Relaxed surfaces of Ga3PtNi2 (P6/mmm)

Miller indices refer to the conventional cell with roughly a = 8.8 Å, c = 4.0 Å. A slab's termination, or an adsorbate's site, needn't be the most stable one. Unless it was free, the lattice is the bulk crystal's, which may come from another functional.

A (0001) slab (27 Ga, 18 Ni and 9 Pt atoms), relaxed in r2SCAN with the first 18 atoms held:
54
Lattice="8.806 0 0 -4.403 7.6262 0 0 0 24.3396" pbc="T T F"
Ga 0 0 11.158
Pt 4.403 0 11.158
Ni 2.125 1.227 11.158
Ni 6.681 1.227 11.158
Ni 0 2.453 11.158
Ga 4.403 2.542 11.158
Pt -2.202 3.813 11.158
Pt 2.202 3.813 11.158
Ga 0 5.084 11.158
Ni 4.403 5.173 11.158
Ni -2.278 6.4 11.158
Ni 2.278 6.4 11.158
Ga 2.791 0 13.182
Ga 6.015 0 13.182
Ga -1.395 2.417 13.182
Ga 1.395 2.417 13.182
Ga -3.008 5.21 13.182
Ga 3.008 5.21 13.182
Ga 0 0 6.999
Ga 4.403 2.542 6.971
Ga 0 5.084 6.971
Pt 4.403 0 7.207
Ni 2.132 1.231 7.205
Ni 6.674 1.231 7.205
Ni 0 2.462 7.205
Pt -2.202 3.813 7.207
Pt 2.202 3.813 7.207
Ni 4.403 5.164 7.205
Ni -2.271 6.395 7.205
Ni 2.271 6.395 7.205
Ga 2.811 0 9.129
Ga 5.995 0 9.129
Ga -1.405 2.434 9.129
Ga 1.405 2.434 9.129
Ga -2.998 5.192 9.129
Ga 2.998 5.192 9.129
Ga 0 0 15.208
Ni 2.134 1.232 15.153
Ni 6.672 1.232 15.153
Ni 0 2.464 15.153
Ni 4.403 5.162 15.153
Ni -2.269 6.394 15.153
Ni 2.269 6.394 15.153
Pt 4.403 0 15.287
Ga 4.403 2.542 15.296
Pt -2.202 3.813 15.287
Pt 2.202 3.813 15.287
Ga 0 5.084 15.296
Ga 2.659 0 17.243
Ga 6.147 0 17.243
Ga -1.329 2.303 17.243
Ga 1.329 2.303 17.243
Ga -3.074 5.324 17.243
Ga 3.074 5.324 17.243

A (0001) slab (27 Ga, 18 Ni and 9 Pt atoms), relaxed in r2SCAN:
54
Lattice="8.806 0 0 -4.403 7.6262 0 0 0 26.3635" pbc="T T F"
Ga 2.739 0.018 7.225
Ga -1.354 2.38 7.225
Ga 1.372 2.376 7.185
Ga 4.413 2.555 8.995
Ga 0.006 5.099 8.995
Ga 4.367 7.563 9.049
Pt 4.419 0.002 9.132
Pt -2.207 3.828 9.132
Ni 2.104 1.218 9.213
Ni 6.657 1.196 9.161
Ni 0.003 2.431 9.213
Pt 2.202 3.813 9.154
Ni 4.397 5.137 9.226
Ni -2.292 6.364 9.161
Ni 2.25 6.377 9.226
Ga 7.386 2.428 11.141
Ga -1.591 7.611 11.141
Ga 5.999 0.001 11.157
Ga 1.398 2.421 11.179
Ga -2.998 5.196 11.157
Ga 2.997 5.19 11.166
Ga 0 0 13.182
Pt 4.403 0 13.182
Ni 2.131 1.221 13.187
Ni 6.68 1.227 13.182
Ni -0.007 2.456 13.187
Ga 4.403 2.542 13.182
Pt -2.202 3.813 13.182
Pt 2.202 3.813 13.182
Ga 0 5.084 13.182
Ni 4.41 5.17 13.177
Ni -2.277 6.399 13.182
Ni 2.272 6.405 13.177
Ga 5.994 0.015 15.223
Ga 1.406 2.436 15.197
Ga 7.401 2.431 15.206
Ga -2.983 5.198 15.223
Ga 3.005 5.205 15.185
Ga -1.596 7.625 15.206
Ni 2.153 1.249 17.137
Ni 0.006 2.489 17.137
Ni 6.696 1.263 17.203
Pt 2.201 3.813 17.21
Pt 6.61 3.799 17.231
Ni 4.4 5.195 17.15
Ni -2.254 6.43 17.203
Ni 2.299 6.408 17.15
Pt -0.016 7.624 17.231
Ga 0.036 0.063 17.314
Ga 4.397 2.527 17.369
Ga -0.01 5.071 17.369
Ga 5.757 5.246 19.139
Ga 1.664 7.609 19.139
Ga 3.031 5.25 19.178

A (11-20) slab (27 Ga, 18 Ni and 9 Pt atoms), relaxed in r2SCAN with the first 18 atoms held:
54
Lattice="4.0478 0 0 0 15.2525 0 0 0 26.0337" pbc="T T F"
Ga 2.024 2.417 11.513
Ga 2.024 12.836 11.513
Ga 2.024 7.626 11.73
Ni 0 1.227 12.242
Ni 0 14.026 12.242
Pt 0 3.813 12.319
Pt 0 11.439 12.319
Ni 0 6.4 12.396
Ni 0 8.853 12.396
Ga 2.024 0 12.908
Ga 2.024 5.21 13.125
Ga 2.024 10.043 13.125
Pt 0 0 14.521
Ga 0 2.542 14.521
Ni 0 5.173 14.521
Ga 0 7.626 14.521
Ni 0 10.08 14.521
Ga 0 12.71 14.521
Ga 2.024 5.145 7.367
Ga 2.024 10.108 7.367
Ga 2.024 0 7.495
Ni 0 6.356 7.909
Ni 0 8.897 7.909
Ni 0 1.181 8.049
Pt 0 3.845 8.001
Pt 0 11.407 8.001
Ni 0 14.072 8.049
Ga 2.024 7.626 8.326
Ga 2.024 2.421 8.606
Ga 2.024 12.831 8.606
Ni 0 2.437 10.11
Pt 0 7.626 10.103
Ni 0 12.816 10.11
Ga 0 0 10.151
Ga 0 5.101 10.162
Ga 0 10.151 10.162
Ga 2.024 5.218 15.923
Ga 2.024 10.034 15.923
Ga 2.024 0 16.123
Ni 0 6.398 16.646
Ni 0 8.854 16.646
Pt 0 3.808 16.714
Pt 0 11.445 16.714
Ni 0 1.238 16.79
Ni 0 14.015 16.79
Ga 2.024 7.626 17.43
Ga 2.024 2.395 17.637
Ga 2.024 12.857 17.637
Ga 0 0 18.892
Ni 0 2.48 18.892
Ga 0 5.091 18.908
Pt 0 7.626 18.907
Ga 0 10.161 18.908
Ni 0 12.773 18.892

A (22-41) slab (54 Ga, 36 Ni and 18 Pt atoms), relaxed in r2SCAN:
108
Lattice="11.9618 0 0 2.2377 11.7507 0 0 0 24.7888" pbc="T T F"
Ga 0.883 0.731 7.107
Ga 9.491 4.636 7.26
Ga 6.329 8.456 7.26
Ga 9.333 1.137 7.601
Ni 7.742 3.172 7.62
Ga 6.109 5.056 7.593
Ni 4.564 7.012 7.62
Ga 2.863 8.955 7.601
Pt 13.256 10.97 7.605
Ni 3.27 1.04 7.668
Ni 1.634 3.017 7.668
Pt 11.986 4.914 7.713
Pt 7.069 10.856 7.713
Ga 5.641 1.481 7.778
Ga 2.51 5.264 7.778
Ni 10.255 6.966 7.767
Ni 8.761 8.771 7.767
Ga 11.13 9.21 7.902
Ga 3.618 2.994 8.993
Ga 12.158 6.928 9.211
Ga 9.08 10.647 9.211
Ni 5.997 3.366 9.336
Ni 4.428 5.261 9.336
Pt 7.596 1.345 9.437
Pt 2.742 7.211 9.437
Pt 1.627 1.347 9.544
Ga 11.927 3.261 9.543
Ni 10.252 5.334 9.516
Ga 8.666 7.171 9.536
Ni 7.157 9.073 9.516
Ni 13.032 9.192 9.48
Ga 5.434 11.107 9.543
Ni 11.467 11.083 9.48
Ga 8.364 3.783 9.848
Ga 5.281 7.509 9.848
Ga 13.847 11.459 10.023
Ga 6.309 5.221 10.995
Ga 9.554 1.144 11.178
Ga 2.911 9.171 11.178
Ga 5.966 1.641 11.372
Pt 4.362 3.61 11.362
Ga 2.728 5.554 11.372
Ni 8.703 5.612 11.409
Ni 7.141 7.5 11.409
Ni 13.025 7.598 11.378
Ga 11.455 9.479 11.357
Ni 9.9 11.374 11.378
Ni 11.949 1.579 11.539
Pt 10.332 3.599 11.46
Pt 5.469 9.477 11.46
Ni 3.786 11.443 11.539
Ga 11.113 6.052 11.698
Ga 8.024 9.784 11.698
Ga 2.385 1.974 11.91
Ga 9.075 7.51 12.878
Ga 12.309 3.432 13.091
Ga 5.674 11.45 13.091
Pt 5.991 0.007 13.329
Pt 1.128 5.884 13.329
Ni 11.473 7.905 13.25
Ni 9.911 9.791 13.25
Ga 0.005 0.004 13.432
Ni 10.397 1.886 13.411
Ni 4.319 1.984 13.38
Ni 2.757 3.872 13.38
Ga 8.732 3.93 13.417
Pt 7.098 5.874 13.427
Ga 5.494 7.843 13.417
Ni 3.798 9.861 13.411
Ga 8.549 0.313 13.61
Ga 1.906 8.339 13.61
Ga 5.151 4.263 13.794
Ga 11.813 9.775 14.766
Ga 6.179 1.975 14.941
Ga 3.096 5.701 14.941
Ga 11.495 6.223 15.246
Pt 9.833 8.137 15.244
Ga 8.263 10.127 15.246
Ni 10.39 0.292 15.309
Ni 4.303 0.411 15.273
Ga 2.794 2.312 15.253
Ni 1.208 4.15 15.273
Ni 2.23 10.152 15.309
Pt 8.718 2.273 15.352
Pt 3.864 8.139 15.352
Ni 7.032 4.222 15.453
Ni 5.463 6.118 15.453
Ga 11.264 2.556 15.578
Ga 4.618 10.587 15.578
Ga 7.842 6.49 15.796
Ga 0.33 0.273 16.887
Ni 2.699 0.712 17.022
Ni 1.205 2.518 17.022
Ga 8.95 4.22 17.011
Ga 5.819 8.002 17.011
Pt 11.435 4.57 17.076
Ni 9.826 6.466 17.12
Ni 8.19 8.443 17.12
Pt 6.628 10.379 17.076
Ga 8.597 0.528 17.188
Ni 6.896 2.471 17.169
Ga 5.351 4.428 17.196
Ni 3.718 6.312 17.169
Ga 2.127 8.346 17.188
Pt 12.403 10.264 17.184
Ga 5.131 1.027 17.529
Ga 1.969 4.848 17.529
Ga 10.577 8.753 17.682

A (10-11) slab (27 Ga, 18 Ni and 9 Pt atoms), relaxed in r2SCAN with the first 24 atoms held:
54
Lattice="8.806 0 0 4.403 8.6339 0 0 0 25.4418" pbc="T T F"
Ga 4.403 4.143 10.644
Ni 8.806 4.065 10.685
Ga 5.798 7.448 11.181
Ga 11.814 7.448 11.181
Ni 2.125 2.981 11.261
Ni 6.681 2.981 11.261
Pt 4.403 1.898 11.836
Ga 8.806 1.898 11.836
Ni 2.125 0.814 12.411
Ni 6.681 0.814 12.411
Ga 7.411 4.981 12.49
Ga 10.201 4.981 12.49
Ga 8.806 8.286 13.027
Ni 4.403 8.365 12.986
Ga 2.791 2.847 13.623
Ga 6.015 2.847 13.623
Pt 6.605 7.164 13.623
Pt 11.008 7.164 13.623
Ga 4.403 6.041 14.219
Ni 8.806 5.963 14.261
Ga 1.395 0.712 14.756
Ga 7.411 0.712 14.756
Ni 6.681 4.879 14.836
Ni 10.931 4.879 14.836
Ni 8.806 2.046 7.439
Ni 2.07 1.049 7.899
Ni 6.736 1.049 7.899
Ga 4.403 8.413 8.178
Pt 4.403 0.002 8.436
Ga 7.336 3.148 8.863
Ga 10.276 3.148 8.863
Ni 6.548 7.554 8.934
Ni 11.064 7.554 8.934
Ga 8.806 6.315 9.319
Ni 4.403 6.449 9.536
Ga 2.819 0.96 10.08
Ga 5.987 0.96 10.08
Pt 6.61 5.275 10.064
Pt 11.002 5.275 10.064
Pt 4.403 3.774 15.349
Ga 8.806 3.822 15.421
Ni 2.189 2.685 15.954
Ni 6.617 2.685 15.954
Ga 7.383 6.862 16.142
Ga 10.229 6.862 16.142
Ga 4.403 1.49 16.608
Ni 8.806 1.682 16.57
Pt 2.2 0.365 17.086
Pt 6.606 0.365 17.086
Ga 2.956 4.828 17.229
Ga 5.85 4.828 17.229
Ga 4.403 8.033 17.667
Ga 7.478 2.946 18.164
Ga 10.134 2.946 18.164

A (10-10) slab (36 Ga, 24 Ni and 12 Pt atoms), relaxed in r2SCAN:
72
Lattice="8.0957 0 0 0 8.806 0 0 0 29.4725" pbc="T T F"
Pt 0 6.329 7.377
Pt 4.048 6.329 7.377
Ga 2.024 7.483 8.181
Ga 6.072 7.483 8.181
Ga 0 4.173 8.4
Ga 4.048 4.173 8.4
Ni 0 0.012 8.528
Ni 4.048 0.012 8.528
Ga 2.024 1.317 8.649
Ga 6.072 1.317 8.649
Ni 0 2.178 9.608
Ni 4.048 2.178 9.608
Ni 0 6.733 9.746
Ni 4.048 6.733 9.746
Ga 0 0.048 10.932
Ga 4.048 0.048 10.932
Ga 2.024 2.855 10.914
Ga 6.072 2.855 10.914
Pt 0 4.437 10.956
Pt 4.048 4.437 10.956
Ga 2.024 6.004 10.966
Ga 6.072 6.004 10.966
Ni 0 2.143 12.133
Ni 4.048 2.143 12.133
Ni 0 6.727 12.148
Ni 4.048 6.727 12.148
Ga 2.024 1.431 13.312
Ga 6.072 1.431 13.312
Ni 0 0.032 13.375
Ni 4.048 0.032 13.375
Ga 2.024 7.461 13.368
Ga 6.072 7.461 13.368
Ga 0 4.441 13.491
Ga 4.048 4.441 13.491
Pt 0 2.238 14.728
Pt 4.048 2.238 14.728
Pt 0 6.641 14.745
Pt 4.048 6.641 14.745
Ga 0 0.038 15.982
Ga 4.048 0.038 15.982
Ga 2.024 3.058 16.104
Ga 6.072 3.058 16.104
Ni 0 4.435 16.097
Ni 4.048 4.435 16.097
Ga 2.024 5.834 16.16
Ga 6.072 5.834 16.16
Ni 0 2.324 17.325
Ni 4.048 2.324 17.325
Ni 0 6.546 17.34
Ni 4.048 6.546 17.34
Pt 0 0.034 18.517
Pt 4.048 0.034 18.517
Ga 2.024 1.601 18.507
Ga 6.072 1.601 18.507
Ga 0 4.451 18.541
Ga 4.048 4.451 18.541
Ga 2.024 7.258 18.559
Ga 6.072 7.258 18.559
Ni 0 2.33 19.726
Ni 4.048 2.33 19.726
Ni 0 6.581 19.864
Ni 4.048 6.581 19.864
Ga 2.024 5.72 20.823
Ga 6.072 5.72 20.823
Ni 0 4.415 20.945
Ni 4.048 4.415 20.945
Ga 0 8.576 21.072
Ga 4.048 8.576 21.072
Ga 2.024 3.08 21.291
Ga 6.072 3.08 21.291
Pt 0 1.926 22.096
Pt 4.048 1.926 22.096
